Relaxed crystal structures

TaZn3 (Pm-3m), relaxed in r2SCAN:
{"group": "Pm-3m", "cell": {"a": 3.887}, "sites": [["Ta", "1a", 0, 0, 0], ["Zn", "3c", 0, 0.5, 0.5]]}

TaOs (Pm-3m), relaxed in r2SCAN:
{"group": "Pm-3m", "cell": {"a": 3.17}, "sites": [["Ta", "1a", 0, 0, 0], ["Os", "1b", 0.5, 0.5, 0.5]]}

TaRu (Pm-3m), no spin, relaxed in r2SCAN:
{"group": "Pm-3m", "cell": {"a": 3.155}, "sites": [["Ta", "1a", 0, 0, 0], ["Ru", "1b", 0.5, 0.5, 0.5]]}

TaFe (Pm-3m), relaxed in r2SCAN:
{"group": "Pm-3m", "cell": {"a": 3.062}, "sites": [["Ta", "1a", 0, 0, 0], ["Fe", "1b", 0.5, 0.5, 0.5]]}

TaCo3 (Pm-3m), no spin, relaxed in r2SCAN:
{"group": "Pm-3m", "cell": {"a": 3.6}, "sites": [["Ta", "1a", 0, 0, 0], ["Co", "3c", 0, 0.5, 0.5]]}

TaCo (Pm-3m), relaxed in r2SCAN:
{"group": "Pm-3m", "cell": {"a": 3.071}, "sites": [["Ta", "1a", 0, 0, 0], ["Co", "1b", 0.5, 0.5, 0.5]]}

TaFe3 (P4/mmm), relaxed in r2SCAN:
{"group": "P4/mmm", "cell": {"a": 3.554, "c": 4.05}, "sites": [["Ta", "1a", 0, 0, 0], ["Fe", "1c", 0.5, 0.5, 0], ["Fe", "2e", 0, 0.5, 0.5]]}
